Relaxed point defects in MgHfSe3 (R-3)

Each is one defect in a periodic cell, named by the atoms that it adds and removes. Nearby atoms may have rearranged, and its site needn't be the most stable one. Unless it was free, the lattice is the bulk crystal's, which may come from another functional.

One Se vacancy (Hf14Mg14Se41), relaxed in r2SCAN:
69
Lattice="3.3557 9.6871 -6.141 -6.7114 7.7497 6.141 6.7114 19.3743 6.141" pbc="T T T"
Hf 3.292 9.674 -3.246
Se 2.456 7.841 -1.526
Se 2.287 11.507 -1.518
Se -0.985 13.625 -1.541
Se 2.11 15.59 -1.531
Se 5.571 17.302 -1.524
Se 5.481 21.377 -1.54
Mg 0.029 7.758 -0.291
Mg 3.368 13.587 -0.29
Mg -0.025 19.34 -0.321
Mg 0.01 3.864 0.307
Mg 3.351 9.719 0.267
Mg 0.009 15.477 0.265
Mg 3.398 21.314 0.273
Se 1.119 5.969 1.537
Se -2.119 7.673 1.538
Se 0.994 9.626 1.54
Se -2.225 11.773 1.529
Se 1.244 13.482 1.538
Se 4.336 15.438 1.537
Se -2.089 19.272 1.546
Se 4.58 19.294 1.549
Se 0.991 21.305 1.494
Se 7.973 25.11 1.542
Se 4.293 27.062 1.478
Se 7.823 29.203 1.524
Se -2.304 15.45 1.595
Se 1.067 17.549 1.615
Se 4.476 23.387 1.562
Hf -3.364 5.796 2.948
Hf 3.373 29.092 2.936
Hf 0.002 11.631 2.951
Hf 3.356 17.432 2.973
Hf -0.01 23.299 2.971
Hf 6.713 23.255 2.962
Hf 0.069 19.506 3.076
Hf -0.018 7.76 3.183
Hf -3.337 13.547 3.2
Hf 3.366 13.551 3.18
Hf 6.7 19.379 3.194
Hf 3.342 25.206 3.21
Hf 6.799 30.976 3.204
Se -4.493 7.588 4.605
Se -0.999 9.763 4.62
Se -4.595 11.706 4.624
Se -1.103 13.437 4.608
Se 2.344 15.554 4.6
Se 5.46 17.518 4.627
Se 2.171 19.198 4.637
Se -0.984 21.373 4.598
Se 5.711 21.385 4.617
Se 2.107 23.344 4.613
Se 5.602 25.065 4.595
Se 2.371 27.211 4.61
Se 5.493 29.122 4.588
Se 2.231 30.855 4.607
Mg 3.371 32.935 5.841
Mg 0.02 15.466 5.913
Mg 3.311 21.321 5.85
Mg 0.013 27.126 5.855
Mg 3.332 17.391 6.442
Mg -0.006 23.242 6.443
Mg 3.361 29.059 6.425
Se -2.205 19.512 7.648
Se -2.101 15.454 7.665
Se 1.249 21.269 7.702
Se 4.357 23.18 7.669
Se 1.113 25.336 7.679
Se 0.989 28.997 7.688
